Relaxed structures: P-6m2 InSe(0001) on I41/amd CaCrO4(100)

6 cells of InSe(0001) on 2 of CaCrO4(100), with [10-10] along [010]; the film is strained by +3.6% and +3.5% in the plane and −2.5% along its normal. The learned potential PET-MAD placed the film on the substrate, for up to three pairs of terminations. DFT then relaxed up to 6 Å on each side of the interface, with the rest of the substrate held and the rest of the film rigid, and the same atoms of each slab alone.

The interface (20 Ca, 20 Cr, 48 In, 80 O and 48 Se atoms), relaxed in r2SCAN+rVV10:
216
Lattice="0 7.2173 0 -12.5123 0 0 0 0 64" pbc="T T F"
O -9.941 3.602 7.478
O -3.684 3.602 7.478
O -10.39 7.202 7.478
O -4.134 7.202 7.478
O -8.338 1.289 8.652
O -2.082 1.289 8.652
O -11.992 2.297 8.655
O -5.735 2.297 8.655
Cr -10.974 3.598 8.708
Cr -4.718 3.598 8.708
O -11.995 4.896 8.665
O -5.739 4.896 8.665
O -8.335 5.907 8.668
O -2.079 5.907 8.668
Cr -9.357 7.206 8.707
Cr -3.1 7.206 8.707
Ca -7.874 3.598 8.828
Ca -1.618 3.598 8.828
Ca -12.459 7.207 8.827
Ca -6.203 7.207 8.827
O -10.006 3.594 10.048
O -3.75 3.594 10.048
O -10.325 7.212 10.047
O -4.069 7.212 10.047
O -6.808 0.003 11.056
O -0.552 0.003 11.056
O -7.263 3.6 11.056
O -1.007 3.6 11.056
Ca -9.397 3.607 12.335
Ca -3.14 3.607 12.335
Ca -10.934 7.215 12.333
Ca -4.678 7.215 12.333
O -8.81 1.297 12.359
O -2.554 1.297 12.359
O -11.522 2.306 12.366
O -5.266 2.306 12.366
Cr -6.262 3.605 12.356
Cr -0.006 3.605 12.356
O -11.525 4.906 12.356
O -5.269 4.906 12.356
O -8.805 5.914 12.355
O -2.548 5.914 12.355
Cr -7.812 7.216 12.355
Cr -1.556 7.216 12.355
O -6.811 0 13.649
O -0.554 0 13.649
O -7.266 3.609 13.649
O -1.01 3.609 13.649
O -10.394 0 14.639
O -4.138 0 14.639
O -9.939 3.609 14.639
O -3.683 3.609 14.639
Cr -9.384 0 15.948
Ca -6.256 0 15.948
Cr -3.128 0 15.948
Ca 0 0 15.948
O -8.375 1.309 15.948
O -2.119 1.309 15.948
O -11.958 2.299 15.948
O -5.702 2.299 15.948
Cr -10.948 3.609 15.948
Ca -7.82 3.609 15.948
Cr -4.692 3.609 15.948
Ca -1.564 3.609 15.948
O -11.958 4.918 15.948
O -5.702 4.918 15.948
O -8.375 5.908 15.948
O -2.119 5.908 15.948
O -10.394 0 17.258
O -4.138 0 17.258
O -9.939 3.609 17.258
O -3.683 3.609 17.258
O -6.811 0 18.248
O -0.554 0 18.248
O -7.266 3.609 18.248
O -1.01 3.609 18.248
Cr -7.812 0.013 19.543
O -8.806 1.313 19.521
O -11.526 2.298 19.523
Cr -6.266 3.622 19.544
Cr -0.009 3.597 19.544
O -5.271 4.921 19.521
O -2.551 5.907 19.522
Cr -1.556 7.206 19.543
Ca -4.682 0.005 19.558
O -2.554 1.29 19.557
O -5.267 2.321 19.561
Ca -9.395 3.614 19.558
Ca -3.14 3.605 19.559
O -11.523 4.898 19.558
O -8.811 5.93 19.559
Ca -10.938 7.214 19.558
O -6.806 0.035 20.843
O -7.272 3.645 20.843
O -1.016 3.577 20.842
O -0.55 7.185 20.842
O -10.335 0.134 21.843
O -10 3.488 21.843
O -3.744 3.744 21.843
O -4.079 7.095 21.843
O -2.064 1.313 23.032
O -5.757 2.309 23.035
O -12.016 4.922 23.032
O -8.322 5.918 23.037
Ca -12.457 0.022 23.089
Ca -7.877 3.6 23.091
Ca -1.623 3.631 23.089
Ca -6.203 7.209 23.091
Cr -3.095 0.032 23.157
Cr -10.985 3.641 23.157
Cr -4.728 3.592 23.158
Cr -9.352 7.2 23.159
O -8.348 1.284 23.381
O -11.986 2.339 23.379
O -5.732 4.893 23.381
O -2.093 5.948 23.381
O -4.117 0.212 24.393
O -3.706 3.418 24.393
O -9.963 3.82 24.394
O -10.375 7.027 24.393
Se -6.04 1.839 26.595
Se -1.788 1.84 26.596
Se -12.299 5.449 26.596
Se -8.047 5.448 26.595
Se -10.176 1.815 26.66
Se -3.911 5.424 26.66
In -3.915 0.641 27.733
In -10.172 4.249 27.733
In -12.255 0.624 27.825
In -8.089 0.628 27.818
In -5.998 4.237 27.818
In -1.832 4.232 27.825
In -12.26 0.628 30.606
In -8.084 0.628 30.603
In -3.916 0.642 30.554
In -6.003 4.236 30.603
In -1.828 4.237 30.606
In -10.172 4.25 30.554
Se -10.172 1.833 31.769
Se -6.001 1.833 31.769
Se -1.83 1.833 31.769
Se -12.257 5.442 31.769
Se -8.086 5.442 31.769
Se -3.916 5.442 31.769
Se -12.258 0.632 34.836
Se -8.087 0.632 34.836
Se -3.916 0.632 34.836
Se -10.172 4.24 34.836
Se -6.001 4.24 34.836
Se -1.831 4.24 34.836
In -12.258 3.038 36.025
In -8.087 3.038 36.025
In -3.916 3.038 36.025
In -10.172 6.647 36.025
In -6.001 6.647 36.025
In -1.831 6.647 36.025
In -12.257 3.039 38.819
In -8.086 3.039 38.819
In -3.915 3.039 38.819
In -10.172 6.648 38.819
In -6.001 6.648 38.819
In -1.83 6.648 38.819
Se -12.257 0.632 40.009
Se -8.086 0.632 40.009
Se -3.916 0.632 40.009
Se -10.172 4.241 40.009
Se -6.001 4.241 40.009
Se -1.83 4.241 40.009
Se -10.171 1.834 43.074
Se -6.001 1.834 43.074
Se -1.83 1.834 43.074
Se -12.257 5.442 43.074
Se -8.086 5.442 43.074
Se -3.915 5.442 43.074
In -12.257 0.631 44.263
In -8.086 0.631 44.263
In -3.915 0.631 44.263
In -10.171 4.24 44.263
In -6.001 4.24 44.263
In -1.83 4.24 44.263
In -12.257 0.632 47.056
In -8.086 0.632 47.056
In -3.915 0.632 47.056
In -10.171 4.24 47.056
In -6.001 4.24 47.056
In -1.83 4.24 47.056
Se -10.172 1.833 48.245
Se -6.001 1.833 48.245
Se -1.83 1.833 48.245
Se -12.257 5.442 48.245
Se -8.086 5.442 48.245
Se -3.916 5.442 48.245
Se -12.258 0.632 51.312
Se -8.087 0.632 51.312
Se -3.916 0.632 51.312
Se -10.172 4.24 51.312
Se -6.001 4.24 51.312
Se -1.831 4.24 51.312
In -12.258 3.038 52.502
In -8.087 3.038 52.502
In -3.916 3.038 52.502
In -10.172 6.647 52.502
In -6.001 6.647 52.502
In -1.831 6.647 52.502
In -12.252 3.047 55.301
In -8.081 3.047 55.301
In -3.91 3.047 55.301
In -10.166 6.655 55.301
In -5.995 6.655 55.301
In -1.825 6.655 55.301
Se -12.252 0.639 56.492
Se -8.081 0.639 56.492
Se -3.91 0.639 56.492
Se -10.166 4.248 56.492
Se -5.995 4.248 56.492
Se -1.825 4.248 56.492

The strained slab of P-6m2 InSe(0001) alone (48 In and 48 Se atoms), relaxed in r2SCAN+rVV10:
96
Lattice="0 7.2173 0 -12.5123 0 0 0 0 43.2" pbc="T T F"
Se -5.999 1.838 6.65
Se -12.255 5.446 6.649
Se -8.085 5.446 6.649
Se -10.17 1.839 6.65
Se -1.828 1.838 6.65
Se -3.913 5.448 6.651
In -12.255 0.636 7.84
In -8.085 0.636 7.84
In -3.914 0.637 7.842
In -10.171 4.246 7.841
In -5.999 4.245 7.84
In -1.829 4.245 7.84
In -12.261 0.628 10.642
In -8.09 0.628 10.642
In -3.919 0.627 10.643
In -10.175 4.236 10.643
In -6.004 4.236 10.642
In -1.835 4.237 10.642
Se -10.176 1.83 11.828
Se -6.005 1.83 11.828
Se -1.834 1.83 11.828
Se -12.261 5.439 11.828
Se -8.091 5.439 11.828
Se -3.92 5.439 11.828
Se -12.262 0.629 14.895
Se -8.091 0.629 14.895
Se -3.92 0.629 14.895
Se -10.176 4.237 14.895
Se -6.005 4.237 14.895
Se -1.835 4.237 14.895
In -12.261 3.035 16.084
In -8.091 3.035 16.084
In -3.92 3.035 16.084
In -10.176 6.644 16.084
In -6.005 6.644 16.084
In -1.835 6.644 16.084
In -12.261 3.036 18.878
In -8.09 3.036 18.878
In -3.919 3.036 18.878
In -10.176 6.644 18.878
In -6.005 6.644 18.878
In -1.834 6.644 18.878
Se -12.261 0.629 20.068
Se -8.09 0.629 20.068
Se -3.92 0.629 20.068
Se -10.176 4.238 20.068
Se -6.005 4.238 20.068
Se -1.834 4.238 20.068
Se -10.175 1.831 23.133
Se -6.005 1.831 23.133
Se -1.834 1.831 23.133
Se -12.261 5.439 23.133
Se -8.09 5.439 23.133
Se -3.919 5.439 23.133
In -12.261 0.628 24.322
In -8.09 0.628 24.322
In -3.919 0.628 24.322
In -10.175 4.237 24.322
In -6.005 4.237 24.322
In -1.834 4.237 24.322
In -12.261 0.628 27.115
In -8.09 0.628 27.115
In -3.919 0.628 27.115
In -10.175 4.237 27.115
In -6.005 4.237 27.115
In -1.834 4.237 27.115
Se -10.176 1.83 28.304
Se -6.005 1.83 28.304
Se -1.834 1.83 28.304
Se -12.261 5.439 28.304
Se -8.091 5.439 28.304
Se -3.92 5.439 28.304
Se -12.262 0.629 31.371
Se -8.091 0.629 31.371
Se -3.92 0.629 31.371
Se -10.176 4.237 31.371
Se -6.005 4.237 31.371
Se -1.835 4.237 31.371
In -12.261 3.035 32.561
In -8.091 3.035 32.561
In -3.92 3.035 32.561
In -10.176 6.644 32.561
In -6.005 6.644 32.561
In -1.835 6.644 32.561
In -12.256 3.044 35.36
In -8.085 3.044 35.36
In -3.914 3.044 35.36
In -10.17 6.652 35.36
In -6 6.652 35.36
In -1.829 6.652 35.36
Se -12.256 0.636 36.551
Se -8.085 0.636 36.551
Se -3.914 0.636 36.551
Se -10.17 4.245 36.551
Se -5.999 4.245 36.551
Se -1.829 4.245 36.551
